Relaxed structures: Cu(001) on MoC(10−10) (tungsten carbide structure)

The metal film is strained to fit the substrate, and the learned potential PET-MAD placed it. DFT then relaxed the substrate's upper half and the film's two nearest planes, with the rest of the film rigid.

The substrate's slab alone (40 C and 40 Mo atoms), relaxed in r2SCAN+rVV10:
80
Lattice="-2.906 -8.4446 0 8.7179 -2.8149 0 0 0 26.4784" pbc="T T F"
C -2.902 -8.444 5.5
C 0.004 -8.444 5.5
C 2.91 -8.444 5.5
C 5.816 -8.444 5.5
C 0.004 -5.629 5.5
C 2.91 -5.629 5.5
C 5.816 -5.629 5.5
C 0.004 -2.814 5.5
C 2.91 -2.814 5.5
C 5.816 -2.814 5.5
Mo 1.458 -9.851 5.885
Mo 4.364 -9.851 5.885
Mo -1.448 -7.036 5.885
Mo 1.458 -7.036 5.885
Mo 4.364 -7.036 5.885
Mo -1.448 -4.221 5.885
Mo 1.458 -4.221 5.885
Mo 4.364 -4.221 5.885
Mo 7.27 -4.221 5.885
Mo 1.458 -1.406 5.885
Mo 0 -8.445 8.004
Mo 2.906 -8.445 8.004
Mo 5.812 -8.445 8.004
Mo 0 -5.63 8.004
Mo 2.906 -5.63 8.004
Mo 5.812 -5.63 8.004
Mo 0 -2.815 8.004
Mo 2.906 -2.815 8.004
Mo 5.812 -2.815 8.004
Mo 0 0 8.004
C 4.359 -9.852 8.832
C -1.453 -7.037 8.832
C 1.453 -7.037 8.832
C 4.359 -7.037 8.832
C -1.453 -4.222 8.832
C 1.453 -4.222 8.832
C 4.359 -4.222 8.832
C 7.265 -4.222 8.832
C 1.453 -1.407 8.832
C 4.359 -1.408 8.832
Mo -1.453 -8.445 10.523
Mo 1.453 -8.445 10.523
Mo 4.359 -8.445 10.523
Mo -1.453 -5.63 10.523
Mo 1.453 -5.63 10.523
Mo 4.359 -5.63 10.523
Mo 7.265 -5.63 10.523
Mo 1.453 -2.815 10.523
Mo 4.359 -2.815 10.523
Mo 7.265 -2.815 10.523
C 2.906 -9.853 11.348
C 5.812 -9.853 11.348
C 0 -7.038 11.348
C 2.906 -7.038 11.348
C 5.812 -7.038 11.348
C 0 -4.223 11.348
C 2.906 -4.223 11.348
C 5.812 -4.223 11.348
C 0 -1.408 11.348
C 2.906 -1.408 11.348
Mo 0 -8.446 13.06
Mo 2.906 -8.446 13.06
Mo 5.812 -8.446 13.06
Mo 0 -5.631 13.06
Mo 2.906 -5.631 13.06
Mo 5.812 -5.631 13.06
Mo 0 -2.816 13.06
Mo 2.906 -2.816 13.06
Mo 5.812 -2.816 13.06
Mo 0 -0.001 13.06
C 4.359 -9.853 13.657
C -1.453 -7.038 13.657
C 1.453 -7.038 13.657
C 4.359 -7.038 13.657
C -1.453 -4.223 13.657
C 1.453 -4.223 13.657
C 4.359 -4.223 13.657
C 7.265 -4.223 13.657
C 1.453 -1.409 13.657
C 4.359 -1.408 13.657

The strained film alone (52 Cu atoms), relaxed in r2SCAN+rVV10:
52
Lattice="-2.906 -8.4446 0 8.7179 -2.8149 0 0 0 26.4784" pbc="T T F"
Cu 3.454 -9.354 15.918
Cu -0.123 -8.921 15.918
Cu 5.466 -7.838 15.918
Cu 1.889 -7.405 15.918
Cu -1.687 -6.972 15.918
Cu 7.478 -6.323 15.918
Cu 3.901 -5.889 15.918
Cu 0.325 -5.456 15.918
Cu 5.913 -4.374 15.918
Cu 2.336 -3.941 15.918
Cu 7.925 -2.858 15.918
Cu 4.348 -2.425 15.918
Cu 0.772 -1.992 15.918
Cu 5.243 -9.57 17.669
Cu 1.666 -9.137 17.669
Cu -1.91 -8.704 17.669
Cu 3.678 -7.621 17.669
Cu 0.101 -7.188 17.669
Cu 5.69 -6.105 17.669
Cu 2.113 -5.672 17.669
Cu -1.463 -5.239 17.669
Cu 7.702 -4.59 17.669
Cu 4.125 -4.156 17.669
Cu 0.549 -3.723 17.669
Cu 6.137 -2.641 17.669
Cu 2.56 -2.208 17.669
Cu 3.455 -9.352 19.495
Cu -0.122 -8.919 19.495
Cu 5.467 -7.837 19.495
Cu 1.89 -7.404 19.495
Cu -1.686 -6.971 19.495
Cu 7.479 -6.321 19.495
Cu 3.902 -5.888 19.495
Cu 0.325 -5.455 19.495
Cu 5.914 -4.372 19.495
Cu 2.337 -3.939 19.495
Cu 7.926 -2.857 19.495
Cu 4.349 -2.423 19.495
Cu 0.772 -1.99 19.495
Cu 5.243 -9.569 21.275
Cu 1.667 -9.136 21.275
Cu -1.91 -8.703 21.275
Cu 3.679 -7.62 21.275
Cu 0.102 -7.187 21.275
Cu 5.69 -6.104 21.275
Cu 2.114 -5.671 21.275
Cu -1.463 -5.238 21.275
Cu 7.702 -4.589 21.275
Cu 4.126 -4.156 21.275
Cu 0.549 -3.723 21.275
Cu 6.137 -2.64 21.275
Cu 2.561 -2.207 21.275
